Relaxed structures from a DFT study of the aqueous equilibrium [Zn(H2O)6]²⁺ + CH3S⁻ ⇌ [Zn(CH3S)(H2O)4]⁺ + 2 H2O; ligand, in any protonation state: methanethiolate

They can include metastable forms and fragments. Learned potentials proposed many of the starting structures.

A dissolved species (1 C, 11 H, 4 O, 1 S and 1 Zn atoms, charge +1, singlet), relaxed in B3LYP-D4 in a continuum of water:
18
pbc="F F F"
Zn -0.027 0.262 -0.357
C -1.442 -0.307 2.487
S -1.694 0.832 1.067
H -1.494 -1.358 2.171
H -2.243 -0.121 3.217
H -0.475 -0.129 2.979
O -0.697 1.496 -2.074
O 0.012 -1.316 -1.744
O 1.777 1.273 -0.73
O 1.218 -1.134 0.804
H -0.042 -2.205 -1.355
H 2.084 -1.316 0.404
H 2.426 1.228 -0.009
H -0.187 1.355 -2.889
H 1.412 -0.845 1.71
H -0.69 -1.279 -2.414
H 1.683 2.217 -0.942
H -1.622 1.347 -2.327

A dissolved species (1 C, 9 H, 3 O, 1 S and 1 Zn atoms, charge +1, singlet), relaxed in B3LYP-D4 in a continuum of water:
15
pbc="F F F"
Zn -0.437 0.346 -0.247
C 2.265 0.435 1.349
S 1.061 1.687 0.735
H 1.791 -0.265 2.051
H 2.712 -0.13 0.52
H 3.063 0.974 1.879
O -0.671 0.261 -2.302
O -2.468 0.485 0.092
O -0.294 -1.69 0.08
H -1.071 -2.09 0.505
H -2.728 1.012 0.866
H -0.703 -0.633 -2.683
H -2.992 0.831 -0.651
H 0.004 0.74 -2.812
H 0.47 -1.962 0.617

A dissolved species (1 C, 13 H, 5 O, 1 S and 1 Zn atoms, charge +1, singlet), relaxed in B3LYP-D4 in a continuum of water:
21
pbc="F F F"
Zn -0.172 -0.079 -0.307
C 2.101 -0.839 1.896
S 1.675 -1.388 0.196
H 3.036 -1.333 2.2
H 1.315 -1.114 2.614
H 2.253 0.248 1.941
O 0.918 1.845 -0.582
O -1.894 1.11 -0.938
O -1.762 -1.585 -0.015
O -0.149 -0.451 -2.506
O -0.774 0.735 1.657
H -0.906 0.033 2.315
H -2.492 -1.534 -0.653
H -1.747 1.612 -1.755
H -0.875 -1.023 -2.804
H 1.846 1.659 -0.799
H -1.414 -2.488 -0.093
H 0.659 -0.883 -2.825
H 0.594 2.402 -1.308
H -0.081 1.299 2.035
H -2.131 1.773 -0.269

A dissolved species (1 C, 11 H, 4 O, 1 S and 1 Zn atoms, charge +1, singlet), relaxed in B3LYP-D4 in a continuum of water:
18
pbc="F F F"
Zn 0.039 0.422 -0.099
C 0.419 -2.528 -1.378
S 0.94 -0.811 -1.773
H 0.832 -3.194 -2.151
H 0.805 -2.851 -0.401
H -0.675 -2.625 -1.382
O -1.856 1.327 -0.132
O 0.656 2.45 -0.79
O -0.953 -1.065 1.181
O 0.96 1.064 1.676
H -1.236 -0.713 2.041
H -2.549 0.888 0.387
H 1.251 0.348 2.265
H 1.619 2.552 -0.868
H -0.416 -1.846 1.392
H -1.876 2.261 0.136
H 1.731 1.646 1.567
H 0.31 2.675 -1.669

A dissolved species with 12 outer waters (1 C, 37 H, 17 O, 1 S and 1 Zn atoms, charge +1, singlet), relaxed in B3LYP-D4 in a continuum of water:
57
pbc="F F F"
Zn 0.037 0.182 0.535
C 2.95 0.092 2.158
S 1.764 -1.146 1.509
H 3.761 -0.436 2.68
H 2.455 0.768 2.867
H 3.383 0.686 1.343
O 1.224 1.991 0.13
O -1.703 1.424 -0.296
O -1.433 -1.44 0.596
O 0.36 -0.292 -1.596
O -0.791 1.118 2.292
H -0.919 0.538 3.091
H -2.2 -1.238 0.012
H -1.369 2.177 -0.844
H -0.35 -0.8 -2.06
H 2.057 1.756 -0.36
H -0.992 -2.229 0.186
H 1.185 -0.82 -1.69
H 0.73 2.583 -0.483
H -0.211 1.862 2.574
H -2.006 1.82 0.538
O -1.384 0.367 -5.116
H -1.573 -0.311 -4.426
H -2.224 0.833 -5.247
O 3.42 1.287 -1.32
H 3.319 0.315 -1.44
H 3.286 1.661 -2.204
O -0.368 3.3 -1.701
H -0.066 2.842 -2.532
H -0.558 4.223 -1.927
O -3.371 -0.517 -1.136
H -2.958 0.353 -0.918
H -4.328 -0.417 -1.029
O 1.058 3.151 2.618
H 1.27 2.864 1.699
H 0.686 4.041 2.526
O 0.558 1.667 -3.599
H 0.606 0.984 -2.892
H -0.133 1.313 -4.207
O 1.087 -1.959 4.505
H 1.271 -1.823 3.541
H 0.903 -2.908 4.591
O -0.112 -3.496 -0.588
H 0.253 -4.14 0.038
H 0.666 -3.106 -1.019
O -1.671 -1.43 -3.028
H -2.424 -1.206 -2.428
H -1.703 -2.391 -3.152
O 2.836 -1.437 -1.386
H 2.663 -1.557 -0.412
H 3.326 -2.218 -1.684
O -1.257 -0.478 4.422
H -1.869 -1.108 3.974
H -0.433 -1.003 4.551
O -2.735 -2.255 2.905
H -2.298 -1.987 2.062
H -3.674 -2.05 2.778

A dissolved species with 12 outer waters (1 C, 35 H, 16 O, 1 S and 1 Zn atoms, charge +1, singlet), relaxed in B3LYP-D4 in a continuum of water:
54
pbc="F F F"
Zn -0.157 -0.005 0.292
C -2.096 -0.646 2.818
S -1.893 0.737 1.628
H -2.293 -1.588 2.289
H -2.949 -0.418 3.472
H -1.196 -0.762 3.435
O -0.729 1.041 -1.562
O -0.217 -1.76 -0.773
O 1.565 1.173 0.096
O 0.978 -1.204 1.739
H -0.315 -2.532 -0.168
H 1.881 -1.388 1.371
H 2.212 1.202 0.85
H -0.158 0.765 -2.322
H 1.137 -0.72 2.586
H -0.936 -1.846 -1.465
H 1.319 2.103 -0.141
H -1.661 0.876 -1.853
O 3.407 1.003 2.062
H 4.001 1.735 2.284
H 2.873 0.816 2.873
O -4.621 0.46 -0.011
H -3.813 0.588 0.547
H -5.176 1.234 0.171
O -0.213 2.354 3.799
H 0.197 3.149 3.424
H -0.768 1.986 3.064
O -0.292 -3.596 1.302
H -1.177 -3.614 1.696
H 0.149 -2.814 1.708
O -2.093 -2.033 -2.641
H -2.58 -1.178 -2.628
H -1.548 -2.011 -3.464
O -0.34 -1.913 -4.763
H 0.166 -1.139 -4.417
H -0.7 -1.621 -5.614
O 3.513 -1.489 0.756
H 3.407 -1.238 -0.185
H 3.733 -0.643 1.199
O 0.933 0.218 -3.577
H 1.737 0 -3.04
H 1.205 0.929 -4.177
O -3.272 0.463 -2.353
H -3.702 0.977 -3.053
H -3.869 0.506 -1.561
O 1.567 0.326 3.933
H 1.685 -0.003 4.837
H 0.929 1.087 3.985
O 2.953 -0.247 -1.795
H 2.515 0.37 -1.159
H 3.776 0.194 -2.056
O 0.354 3.439 -0.759
H 0.763 3.934 -1.485
H -0.194 2.745 -1.192
